Relaxed structures: BaTiN2

In BaTiN2, one Ti atom in 8 was replaced by Al, V or Nb. All runs used one cell of 32 atoms, in which the atoms and the lattice relaxed.

BaTiN2 (P4/nmm), relaxed in r2SCAN+D3(BJ)-ATM:
{"group": "P4/nmm", "origin": 2, "cell": {"a": 3.976, "c": 7.998}, "sites": [["Ba", "2c", 0.25, 0.25, 0.3315], ["N", "2a", 0.25, 0.75, 0], ["N", "2c", 0.25, 0.25, 0.6942], ["Ti", "2c", 0.25, 0.25, 0.9206]]}

Al substituting for Ti in BaTiN2 (P4/nmm), 1 in 8, spin-polarized, relaxed in r2SCAN:
{"group": "I4mm", "cell": {"a": 7.928, "c": 16.138}, "sites": [["Al", "2a", 0, 0, 0.4599], ["Ba", "2a", 0, 0, 0.1673], ["Ba", "2a", 0, 0, 0.6671], ["Ba", "4b", 0, 0.5, 0.1669], ["Ba", "8c", 0.2465, 0.2465, 0.3359], ["N", "2a", 0, 0, 0.3426], ["N", "2a", 0, 0, 0.849], ["N", "4b", 0, 0.5, 0.3483], ["N", "8c", 0.2489, 0.2489, 0.6516], ["N", "8d", 0, 0.2475, 0.4981], ["N", "8d", 0, 0.2502, 0.0004], ["Ti", "2a", 0, 0, 0.9623], ["Ti", "4b", 0, 0.5, 0.4611], ["Ti", "8c", 0.2485, 0.2485, 0.5388]]}

Al substituting for Ti in BaTiN2 (P4/nmm), 1 in 8, spin-polarized, relaxed in PBEsol:
{"group": "I4mm", "cell": {"a": 7.872, "c": 15.955}, "sites": [["Al", "2a", 0, 0, 0.4594], ["Ba", "2a", 0, 0, 0.1672], ["Ba", "2a", 0, 0, 0.6667], ["Ba", "4b", 0, 0.5, 0.167], ["Ba", "8c", 0.2466, 0.2466, 0.3359], ["N", "2a", 0, 0, 0.3407], ["N", "2a", 0, 0, 0.8481], ["N", "4b", 0, 0.5, 0.3474], ["N", "8c", 0.2489, 0.2489, 0.6527], ["N", "8d", 0, 0.248, 0.498], ["N", "8d", 0, 0.25, 0.0006], ["Ti", "2a", 0, 0, 0.9626], ["Ti", "4b", 0, 0.5, 0.4615], ["Ti", "8c", 0.2488, 0.2488, 0.5386]]}

V substituting for Ti in BaTiN2 (P4/nmm), 1 in 8, spin-polarized, relaxed in r2SCAN:
{"group": "I4mm", "cell": {"a": 7.96, "c": 16.023}, "sites": [["Ba", "2a", 0, 0, 0.1634], ["Ba", "2a", 0, 0, 0.6657], ["Ba", "4b", 0, 0.5, 0.1657], ["Ba", "8c", 0.2488, 0.2488, 0.8356], ["N", "2a", 0, 0, 0.3533], ["N", "2a", 0, 0, 0.8471], ["N", "4b", 0, 0.5, 0.3471], ["N", "8c", 0.25, 0.25, 0.1525], ["N", "8d", 0, 0.2481, 0.4989], ["N", "8d", 0, 0.2501, 0.9997], ["Ti", "2a", 0, 0, 0.9609], ["Ti", "4b", 0, 0.5, 0.4605], ["Ti", "8c", 0.2487, 0.2487, 0.539], ["V", "2a", 0, 0, 0.4601]]}

V substituting for Ti in BaTiN2 (P4/nmm), 1 in 8, spin-polarized, relaxed in PBEsol:
{"group": "I4mm", "cell": {"a": 7.899, "c": 15.827}, "sites": [["Ba", "2a", 0, 0, 0.1634], ["Ba", "2a", 0, 0, 0.6666], ["Ba", "4b", 0, 0.5, 0.1659], ["Ba", "8c", 0.249, 0.249, 0.8358], ["N", "2a", 0, 0, 0.3534], ["N", "2a", 0, 0, 0.8463], ["N", "4b", 0, 0.5, 0.346], ["N", "8c", 0.2498, 0.2498, 0.6534], ["N", "8d", 0, 0.247, 0.4978], ["N", "8d", 0, 0.2503, 0], ["Ti", "2a", 0, 0, 0.9615], ["Ti", "4b", 0, 0.5, 0.4609], ["Ti", "8c", 0.2487, 0.2487, 0.5385], ["V", "2a", 0, 0, 0.4613]]}

Nb substituting for Ti in BaTiN2 (P4/nmm), 1 in 8, relaxed in r2SCAN:
{"group": "I4mm", "cell": {"a": 8.006, "c": 16.052}, "sites": [["Ba", "2a", 0, 0, 0.1649], ["Ba", "2a", 0, 0, 0.6668], ["Ba", "4b", 0, 0.5, 0.1645], ["Ba", "8c", 0.2466, 0.2466, 0.8337], ["N", "2a", 0, 0, 0.3461], ["N", "2a", 0, 0, 0.8472], ["N", "4b", 0, 0.5, 0.3474], ["N", "8c", 0.2499, 0.2499, 0.1528], ["N", "8d", 0, 0.2496, 0.0005], ["N", "8d", 0, 0.2513, 0.5001], ["Nb", "2a", 0, 0, 0.4616], ["Ti", "2a", 0, 0, 0.9615], ["Ti", "4b", 0, 0.5, 0.4609], ["Ti", "8c", 0.248, 0.248, 0.0394]]}

Nb substituting for Ti in BaTiN2 (P4/nmm), 1 in 8, relaxed in r2SCAN+D3(BJ)-ATM:
{"group": "I4mm", "cell": {"a": 7.988, "c": 15.969}, "sites": [["Ba", "2a", 0, 0, 0.1652], ["Ba", "2a", 0, 0, 0.6667], ["Ba", "4b", 0, 0.5, 0.1648], ["Ba", "8c", 0.2467, 0.2467, 0.8335], ["N", "2a", 0, 0, 0.3455], ["N", "2a", 0, 0, 0.8467], ["N", "4b", 0, 0.5, 0.3469], ["N", "8c", 0.2498, 0.2498, 0.1533], ["N", "8d", 0, 0.2496, 0.0004], ["N", "8d", 0, 0.2514, 0.5002], ["Nb", "2a", 0, 0, 0.4616], ["Ti", "2a", 0, 0, 0.9615], ["Ti", "4b", 0, 0.5, 0.4609], ["Ti", "8c", 0.248, 0.248, 0.0395]]}
